Relaxed structures: R-3m Pt3Te4(0001) on Fm-3m TiC(100)

10 cells of Pt3Te4(0001) on 15 of TiC(100), with [10-10] along [01-3]; the film is strained by +2.7% and −1.2% in the plane and −0.7% along its normal. The learned potential PET-MAD placed the film on the substrate, for up to three pairs of terminations. DFT then relaxed up to 6 Å on each side of the interface, with the rest of the substrate held and the rest of the film rigid, and the same atoms of each slab alone.

The interface (90 C, 30 Pt, 40 Te and 90 Ti atoms), relaxed in r2SCAN+rVV10:
250
Lattice="3.0589 6.1178 0 -18.3534 9.1767 0 0 0 35.84" pbc="T T F"
C -0.001 0 6.518
C -6.119 3.059 6.518
C -3.06 3.059 6.518
C -0.001 3.059 6.518
C -12.237 6.118 6.518
C -9.178 6.118 6.518
C -6.119 6.118 6.518
C -3.06 6.118 6.518
C -0.001 6.118 6.518
C -15.295 9.177 6.518
C -12.236 9.177 6.518
C -9.178 9.177 6.518
C -6.119 9.177 6.518
C -15.295 12.236 6.518
C -12.236 12.236 6.518
Ti -1.531 1.53 6.619
Ti -7.649 4.589 6.619
Ti -4.59 4.589 6.619
Ti -1.531 4.589 6.619
Ti 1.528 4.589 6.619
Ti -13.767 7.648 6.619
Ti -10.708 7.648 6.619
Ti -7.649 7.648 6.619
Ti -4.59 7.648 6.619
Ti -1.531 7.648 6.619
Ti -16.826 10.707 6.619
Ti -13.767 10.707 6.619
Ti -10.708 10.707 6.619
Ti -7.649 10.707 6.619
Ti -13.767 13.766 6.619
Ti -0.001 0.002 8.708
C -1.531 1.529 8.691
Ti -6.119 3.061 8.708
Ti -3.06 3.061 8.708
Ti -0.001 3.061 8.708
C -7.649 4.588 8.691
C -4.59 4.588 8.691
C -1.531 4.588 8.691
C 1.528 4.588 8.691
Ti -12.237 6.12 8.708
Ti -9.178 6.12 8.708
Ti -6.119 6.12 8.708
Ti -3.06 6.12 8.708
Ti -0.001 6.12 8.708
C -13.767 7.647 8.691
C -10.708 7.647 8.691
C -7.649 7.647 8.691
C -4.59 7.647 8.691
C -1.531 7.647 8.691
Ti -15.296 9.178 8.708
Ti -12.237 9.179 8.708
Ti -9.178 9.178 8.708
Ti -6.119 9.179 8.708
C -16.826 10.706 8.691
C -13.767 10.706 8.691
C -10.708 10.706 8.691
C -7.649 10.706 8.691
Ti -15.296 12.237 8.708
Ti -12.237 12.237 8.708
C -13.767 13.764 8.691
C -3.059 3.058 10.845
C 0 3.058 10.845
C -9.177 6.117 10.845
C -6.118 6.117 10.845
C -3.059 6.117 10.845
C 0 6.117 10.845
C 3.059 6.117 10.845
C -15.295 9.176 10.845
C -12.236 9.176 10.845
C -9.177 9.176 10.845
C -6.118 9.176 10.845
C -3.059 9.176 10.845
C -15.295 12.235 10.845
C -12.236 12.235 10.845
C -9.177 12.235 10.845
Ti -1.531 1.532 10.852
Ti -7.648 4.591 10.852
Ti -4.589 4.591 10.852
Ti -1.53 4.591 10.852
Ti 1.528 4.591 10.852
Ti -13.766 7.649 10.852
Ti -10.707 7.649 10.852
Ti -7.648 7.65 10.852
Ti -4.589 7.649 10.852
Ti -1.531 7.649 10.852
Ti -16.825 10.708 10.852
Ti -13.766 10.708 10.852
Ti -10.707 10.708 10.852
Ti -7.648 10.708 10.852
Ti -13.766 13.767 10.852
C -1.532 1.527 13.012
Ti -3.059 3.057 12.997
Ti 0.003 3.052 12.998
C -7.645 4.592 13.022
C -4.592 4.588 13.036
C -1.537 4.587 13.011
C 1.529 4.584 13.011
Ti -12.238 6.122 13.002
Ti -9.174 6.12 13.006
Ti -6.124 6.121 13.008
Ti -3.061 6.118 13.001
Ti -0.003 6.115 13.001
C -13.765 7.648 13.018
C -10.707 7.65 13.015
C -7.643 7.648 13.022
C -4.59 7.65 13.038
C -1.536 7.645 13.013
Ti -15.294 9.176 13.006
Ti -12.237 9.178 13.004
Ti -9.177 9.182 13.004
Ti -6.12 9.181 13.006
Ti -3.063 9.178 13.009
C -16.824 10.703 13.013
C -13.766 10.706 13.016
C -10.707 10.707 13.017
C -7.645 10.708 13.017
Ti -15.292 12.233 13.002
Ti -12.237 12.233 13.005
C -13.766 13.764 13.014
Ti -15.29 15.288 12.998
Ti -1.523 1.514 15.129
Ti -4.591 4.589 15.137
Ti -1.52 4.574 15.135
Ti 1.53 4.578 15.138
Ti -4.601 7.646 15.147
Ti -1.527 7.644 15.142
Ti -10.707 7.657 15.144
Ti -16.82 10.699 15.148
Ti -7.654 10.717 15.145
C -0.004 3.047 15.162
C -6.121 3.06 15.206
C -3.069 3.053 15.176
Ti -7.648 4.593 15.165
C -12.236 6.124 15.182
C -9.171 6.125 15.169
C -6.105 6.121 15.228
C -3.076 6.113 15.202
C -0.004 6.108 15.153
C 3.055 6.11 15.176
Ti -13.772 7.649 15.155
Ti -7.651 7.657 15.159
C -15.296 9.174 15.171
C -12.237 9.176 15.184
C -9.173 9.186 15.171
C -6.111 9.177 15.202
Ti -13.767 10.703 15.158
Ti -10.712 10.71 15.153
C -15.297 12.232 15.178
C -12.236 12.233 15.174
Ti -13.759 13.758 15.152
Ti -3.029 3.022 17.225
Ti -3.008 6.099 17.243
Ti -0.008 6.097 17.241
Ti -15.298 15.278 17.243
C -1.562 1.498 17.324
Ti -0.003 3.035 17.252
C -7.632 4.588 17.337
C -1.542 4.559 17.298
C 1.492 4.574 17.321
Ti -12.234 6.134 17.256
Ti -9.179 6.138 17.252
Ti -6.163 6.124 17.316
C -13.773 7.65 17.35
C -1.538 7.629 17.299
C -10.68 7.654 17.319
Ti -15.305 9.181 17.281
Ti -12.236 9.171 17.27
Ti -9.178 9.197 17.264
Ti -6.148 9.223 17.271
Ti -3.053 9.163 17.268
C -16.842 10.701 17.328
C -13.777 10.711 17.344
C -10.705 10.701 17.341
C -7.63 10.747 17.326
Ti -15.299 12.24 17.265
Ti -12.239 12.226 17.28
C -13.769 13.766 17.331
C -7.639 7.674 17.353
C -4.577 4.574 17.491
C -4.576 7.643 17.498
Te -4.407 4.132 19.749
Te -4.765 8.042 19.751
Te -8.322 5.942 20.001
Te -0.928 6.207 19.993
Te -0.612 2.274 20.052
Te -11.886 7.817 20.13
Te -8.61 9.836 20.051
Te -15.625 13.507 20.125
Te -15.432 9.55 20.175
Te -12.141 11.81 20.164
Pt -5.864 5.973 20.941
Pt -2.426 8.119 20.98
Pt -2.082 4.153 21.107
Pt -6.211 9.909 21.07
Pt 1.346 6.297 21.221
Pt -9.56 7.791 21.322
Pt -9.801 11.793 21.3
Pt -13.144 9.724 21.4
Pt -16.738 11.474 21.379
Pt -13.41 13.665 21.484
Pt -6.879 3.895 22.433
Pt -3.207 2.077 22.526
Pt -3.512 6.065 22.463
Pt -7.156 7.797 22.568
Pt 0.171 4.248 22.655
Pt -10.495 5.632 22.699
Pt -14.1 7.588 22.816
Pt -17.854 9.463 22.828
Pt -10.791 9.713 22.787
Pt -14.47 11.593 22.883
Te -4.555 4.008 23.639
Te -4.814 7.964 23.691
Te -8.134 5.732 23.839
Te -1.239 6.159 23.791
Te -0.948 2.2 23.859
Te -11.746 7.561 23.948
Te -8.426 9.665 23.904
Te -15.506 9.471 23.996
Te -12.104 11.617 23.991
Te -15.908 13.502 23.954
Te -2.171 4.064 26.584
Te -5.842 5.899 26.584
Te 1.194 6.205 26.584
Te -9.512 7.734 26.584
Te -2.477 8.04 26.584
Te -13.183 9.569 26.584
Te -6.148 9.875 26.584
Te -16.854 11.405 26.584
Te -9.818 11.711 26.584
Te -13.489 13.546 26.584
Pt -3.202 1.999 27.956
Pt -6.873 3.834 27.956
Pt 0.163 4.14 27.956
Pt -10.544 5.67 27.956
Pt -3.508 5.976 27.956
Pt -14.214 7.505 27.956
Pt -7.179 7.811 27.956
Pt -17.885 9.34 27.956
Pt -10.85 9.646 27.956
Pt -14.52 11.482 27.956
Te -0.87 2.073 29.344
Te -4.541 3.908 29.344
Te -8.212 5.743 29.344
Te -1.176 6.049 29.344
Te -11.882 7.579 29.344
Te -4.847 7.885 29.344
Te -15.553 9.414 29.344
Te -8.518 9.72 29.344
Te -12.188 11.555 29.344
Te -15.859 13.391 29.344

The strained slab of R-3m Pt3Te4(0001) alone (30 Pt and 40 Te atoms), relaxed in r2SCAN+rVV10:
70
Lattice="3.0589 6.1178 0 -18.3534 9.1767 0 0 0 22.4" pbc="T T F"
Te -0.781 2.222 6.555
Te -4.452 4.057 6.555
Te -8.123 5.892 6.555
Te -1.087 6.198 6.555
Te -11.793 7.728 6.555
Te -4.758 8.034 6.555
Te -15.464 9.563 6.555
Te -8.428 9.869 6.555
Te -12.099 11.704 6.555
Te -15.77 13.54 6.555
Pt -2.128 4.116 7.759
Pt -5.799 5.951 7.759
Pt 1.237 6.257 7.759
Pt -9.47 7.787 7.759
Pt -2.434 8.093 7.759
Pt -13.14 9.622 7.759
Pt -6.105 9.928 7.759
Pt -16.811 11.457 7.759
Pt -9.775 11.763 7.759
Pt -13.446 13.599 7.759
Pt -3.174 2.025 9.22
Pt -6.845 3.86 9.22
Pt 0.191 4.166 9.22
Pt -10.515 5.695 9.22
Pt -3.48 6.001 9.22
Pt -14.186 7.531 9.22
Pt -7.151 7.837 9.22
Pt -17.857 9.366 9.22
Pt -10.821 9.672 9.22
Pt -14.492 11.507 9.22
Te -0.85 2.085 10.429
Te -4.52 3.921 10.429
Te -8.191 5.756 10.429
Te -1.155 6.062 10.429
Te -11.862 7.591 10.429
Te -4.826 7.897 10.429
Te -15.532 9.427 10.429
Te -8.497 9.733 10.429
Te -12.168 11.568 10.429
Te -15.838 13.403 10.429
Te -2.181 4.024 13.094
Te -5.852 5.859 13.094
Te 1.184 6.165 13.094
Te -9.523 7.695 13.094
Te -2.487 8.001 13.094
Te -13.193 9.53 13.094
Te -6.158 9.836 13.094
Te -16.864 11.365 13.094
Te -9.829 11.671 13.094
Te -13.499 13.507 13.094
Pt -3.212 1.959 14.466
Pt -6.883 3.795 14.466
Pt 0.152 4.101 14.466
Pt -10.554 5.63 14.466
Pt -3.518 5.936 14.466
Pt -14.225 7.465 14.466
Pt -7.189 7.771 14.466
Pt -17.895 9.301 14.466
Pt -10.86 9.607 14.466
Pt -14.53 11.442 14.466
Te -0.88 2.033 15.854
Te -4.551 3.868 15.854
Te -8.222 5.704 15.854
Te -1.186 6.01 15.854
Te -11.893 7.539 15.854
Te -4.857 7.845 15.854
Te -15.563 9.374 15.854
Te -8.528 9.68 15.854
Te -12.198 11.516 15.854
Te -15.869 13.351 15.854

The interface (90 C, 30 Pt, 40 Te and 90 Ti atoms), relaxed in r2SCAN+rVV10:
250
Lattice="3.0589 6.1178 0 -18.3534 9.1767 0 0 0 35.84" pbc="T T F"
C -0.001 0 6.545
C -6.119 3.059 6.545
C -3.06 3.059 6.545
C -0.001 3.059 6.545
C -12.237 6.118 6.545
C -9.178 6.118 6.545
C -6.119 6.118 6.545
C -3.06 6.118 6.545
C -0.001 6.118 6.545
C -15.295 9.177 6.545
C -12.236 9.177 6.545
C -9.178 9.177 6.545
C -6.119 9.177 6.545
C -15.295 12.236 6.545
C -12.236 12.236 6.545
Ti -1.531 1.53 6.645
Ti -7.649 4.589 6.645
Ti -4.59 4.589 6.645
Ti -1.531 4.589 6.645
Ti 1.528 4.589 6.645
Ti -13.767 7.648 6.645
Ti -10.708 7.648 6.645
Ti -7.649 7.648 6.645
Ti -4.59 7.648 6.645
Ti -1.531 7.648 6.645
Ti -16.826 10.707 6.645
Ti -13.767 10.707 6.645
Ti -10.708 10.707 6.645
Ti -7.649 10.707 6.645
Ti -13.767 13.766 6.645
Ti -0.001 0.002 8.735
C -1.531 1.529 8.718
Ti -6.119 3.061 8.735
Ti -3.06 3.061 8.735
Ti -0.001 3.061 8.735
C -7.649 4.588 8.718
C -4.59 4.588 8.718
C -1.531 4.588 8.718
C 1.528 4.588 8.718
Ti -12.237 6.12 8.735
Ti -9.178 6.12 8.735
Ti -6.119 6.12 8.735
Ti -3.06 6.12 8.735
Ti -0.001 6.12 8.735
C -13.767 7.647 8.718
C -10.708 7.647 8.718
C -7.649 7.647 8.718
C -4.59 7.647 8.718
C -1.531 7.647 8.718
Ti -15.296 9.178 8.735
Ti -12.237 9.179 8.735
Ti -9.178 9.178 8.735
Ti -6.119 9.179 8.735
C -16.826 10.706 8.718
C -13.767 10.706 8.718
C -10.708 10.706 8.718
C -7.649 10.706 8.718
Ti -15.296 12.237 8.735
Ti -12.237 12.237 8.735
C -13.767 13.764 8.718
Ti -1.531 1.532 10.879
C -3.059 3.058 10.871
C 0 3.058 10.871
Ti -7.648 4.591 10.879
Ti -4.589 4.591 10.879
Ti -1.53 4.591 10.879
Ti 1.528 4.591 10.879
C -9.177 6.117 10.871
C -6.118 6.117 10.871
C -3.059 6.117 10.871
C 0 6.117 10.871
C 3.059 6.117 10.871
Ti -13.766 7.649 10.879
Ti -10.707 7.649 10.879
Ti -7.648 7.65 10.879
Ti -4.589 7.649 10.879
Ti -1.531 7.649 10.879
C -15.295 9.176 10.871
C -12.236 9.176 10.871
C -9.177 9.176 10.871
C -6.118 9.176 10.871
C -3.059 9.176 10.871
Ti -16.825 10.708 10.879
Ti -13.766 10.708 10.879
Ti -10.707 10.708 10.879
Ti -7.648 10.708 10.879
C -15.295 12.235 10.871
C -12.236 12.235 10.871
C -9.177 12.235 10.871
Ti -13.766 13.767 10.879
C -1.531 1.528 13.043
Ti -6.12 3.064 13.025
Ti -3.06 3.062 13.028
Ti 0.002 3.057 13.024
C -7.646 4.591 13.045
C -4.585 4.593 13.044
C 1.525 4.589 13.042
Ti -12.235 6.119 13.034
Ti -9.18 6.125 13.027
Ti -6.116 6.123 13.029
Ti -3.062 6.121 13.026
Ti 0.003 6.117 13.025
Ti 3.058 6.117 13.028
C -13.766 7.649 13.047
C -10.706 7.649 13.047
C -7.647 7.652 13.045
C -4.584 7.651 13.045
Ti -15.291 9.171 13.029
Ti -12.235 9.178 13.034
Ti -9.178 9.18 13.031
Ti -6.119 9.184 13.028
C -16.827 10.705 13.043
C -13.765 10.705 13.046
C -10.707 10.707 13.047
C -7.648 10.71 13.046
Ti -15.292 12.23 13.03
Ti -12.234 12.234 13.031
C -13.764 13.762 13.044
C -1.53 4.589 13.057
C -1.528 7.651 13.058
Ti -1.526 1.528 15.168
C -6.109 3.062 15.211
C -3.058 3.062 15.221
C -0.004 3.058 15.21
Ti -7.651 4.603 15.162
Ti -4.589 4.597 15.175
Ti -1.526 4.592 15.159
Ti 1.537 4.579 15.169
C -12.235 6.12 15.204
C -9.173 6.125 15.212
C -6.111 6.129 15.195
C -3.049 6.124 15.232
C -0.011 6.117 15.226
C 3.055 6.111 15.195
Ti -13.759 7.644 15.183
Ti -1.532 7.65 15.157
Ti -10.71 7.654 15.184
Ti -7.646 7.659 15.171
Ti -4.591 7.659 15.171
C -15.296 9.171 15.211
C -12.234 9.179 15.21
C -9.173 9.179 15.213
C -6.112 9.189 15.206
Ti -16.816 10.695 15.166
Ti -13.764 10.698 15.182
Ti -10.704 10.707 15.185
Ti -7.651 10.713 15.181
C -15.3 12.228 15.198
C -12.234 12.234 15.214
Ti -13.767 13.758 15.173
C -1.537 1.532 17.34
Ti 0.018 3.031 17.261
Ti -6.13 3.089 17.267
Ti -3.058 3.059 17.277
Ti -12.23 6.117 17.314
Ti -9.172 6.132 17.275
Ti -6.11 6.137 17.284
Ti -3.091 6.129 17.295
Ti 0.035 6.111 17.279
Ti 3.049 6.109 17.278
Ti -15.298 9.158 17.293
Ti -12.232 9.187 17.315
Ti -9.166 9.172 17.305
Ti -6.103 9.204 17.29
Ti -15.304 12.218 17.296
Ti -12.239 12.237 17.285
C -7.616 4.618 17.359
C -4.577 4.596 17.357
C 1.517 4.577 17.354
C -13.763 7.649 17.373
C -10.7 7.651 17.378
C -7.613 7.652 17.361
C -4.571 7.681 17.365
C -16.852 10.68 17.364
C -13.784 10.709 17.368
C -10.701 10.707 17.379
C -7.635 10.711 17.374
C -13.799 13.751 17.358
C -1.542 4.586 17.458
C -1.518 7.64 17.469
Te -1.266 4.335 19.761
Te -1.706 8.278 19.776
Te -5.226 6.19 20.051
Te 2.125 6.443 20.081
Te -5.429 10.152 20.113
Te -15.92 11.758 20.149
Te -8.74 8.114 20.152
Te -12.318 9.857 20.202
Te -9.048 12.064 20.204
Te -12.532 13.899 20.152
Pt -2.379 2.257 21.243
Pt -2.753 6.227 21.181
Pt -6.126 4.116 21.402
Pt 1.069 4.449 21.469
Pt -9.763 6.004 21.491
Pt -6.414 8.115 21.514
Pt -16.995 9.68 21.498
Pt -13.631 11.829 21.532
Pt -13.355 7.851 21.612
Pt -10.025 9.991 21.578
Te -3.735 4.144 22.597
Te -0.439 6.328 22.635
Te -4.007 8.127 22.726
Te -0.087 2.432 22.751
Te -7.441 6.038 22.88
Te -11.02 7.916 22.942
Te -14.684 9.78 22.927
Te -7.684 10.049 22.905
Te -14.951 13.747 22.884
Te -11.34 11.904 22.976
Te -1.35 4.331 25.471
Te -5.02 6.166 25.471
Te 2.015 6.472 25.471
Te -8.691 8.002 25.471
Te -1.655 8.307 25.471
Te -12.362 9.837 25.471
Te -5.326 10.143 25.471
Te -16.032 11.672 25.471
Te -8.997 11.978 25.471
Te -12.668 13.813 25.471
Pt -2.387 2.256 26.682
Pt -6.058 4.091 26.682
Pt 0.977 4.397 26.682
Pt -9.729 5.926 26.682
Pt -2.693 6.232 26.682
Pt -13.399 7.762 26.682
Pt -6.364 8.068 26.682
Pt -17.07 9.597 26.682
Pt -10.035 9.903 26.682
Pt -13.705 11.738 26.682
Pt -0.058 2.328 28.143
Pt -3.729 4.164 28.143
Pt -7.4 5.999 28.143
Pt -0.364 6.305 28.143
Pt -11.07 7.834 28.143
Pt -4.035 8.14 28.143
Pt -14.741 9.67 28.143
Pt -7.706 9.976 28.143
Pt -11.376 11.811 28.143
Pt -15.047 13.646 28.143
Te -1.404 4.225 29.323
Te -5.075 6.061 29.323
Te 1.961 6.367 29.323
Te -8.745 7.896 29.323
Te -1.71 8.202 29.323
Te -12.416 9.732 29.323
Te -5.38 10.037 29.323
Te -16.087 11.567 29.323
Te -9.051 11.873 29.323
Te -12.722 13.708 29.323

The strained slab of R-3m Pt3Te4(0001) alone (30 Pt and 40 Te atoms), relaxed in r2SCAN+rVV10:
70
Lattice="3.0589 6.1178 0 -18.3534 9.1767 0 0 0 22.4" pbc="T T F"
Te -1.324 4.382 6.596
Te -4.994 6.217 6.595
Te 2.041 6.523 6.595
Te -8.665 8.053 6.595
Te -1.629 8.359 6.595
Te -12.336 9.887 6.596
Te -5.301 10.194 6.595
Te -16.006 11.723 6.596
Te -8.971 12.029 6.595
Te -12.642 13.865 6.595
Pt -2.354 2.319 7.976
Pt -6.026 4.155 7.975
Pt 1.01 4.461 7.976
Pt -9.696 5.991 7.976
Pt -2.66 6.297 7.976
Pt -13.367 7.825 7.976
Pt -6.331 8.131 7.976
Pt -17.038 9.661 7.976
Pt -10.002 9.967 7.976
Pt -13.672 11.803 7.976
Te -0.022 2.397 9.337
Te -3.692 4.233 9.337
Te -7.363 6.068 9.337
Te -0.328 6.374 9.338
Te -11.034 7.903 9.337
Te -3.998 8.209 9.338
Te -14.704 9.739 9.337
Te -7.669 10.044 9.337
Te -11.34 11.879 9.338
Te -15.011 13.715 9.338
Te -1.35 4.315 11.999
Te -5.021 6.15 11.999
Te 2.015 6.456 11.999
Te -8.691 7.985 11.999
Te -1.656 8.291 11.999
Te -12.362 9.821 11.999
Te -5.327 10.127 11.999
Te -16.033 11.656 11.999
Te -8.997 11.962 11.999
Te -12.668 13.797 11.999
Pt -2.388 2.239 13.211
Pt -6.059 4.075 13.211
Pt 0.977 4.381 13.211
Pt -9.729 5.91 13.211
Pt -2.694 6.216 13.211
Pt -13.4 7.745 13.211
Pt -6.364 8.051 13.211
Pt -17.071 9.581 13.211
Pt -10.035 9.887 13.211
Pt -13.706 11.722 13.211
Pt -0.059 2.312 14.671
Pt -3.73 4.148 14.671
Pt -7.4 5.983 14.671
Pt -0.365 6.289 14.671
Pt -11.071 7.818 14.671
Pt -4.036 8.124 14.671
Pt -14.742 9.653 14.671
Pt -7.706 9.959 14.671
Pt -11.377 11.795 14.671
Pt -15.048 13.63 14.671
Te -1.404 4.209 15.851
Te -5.075 6.045 15.851
Te 1.96 6.351 15.851
Te -8.746 7.88 15.851
Te -1.71 8.186 15.851
Te -12.416 9.715 15.851
Te -5.381 10.021 15.851
Te -16.087 11.551 15.851
Te -9.052 11.857 15.851
Te -12.722 13.692 15.851
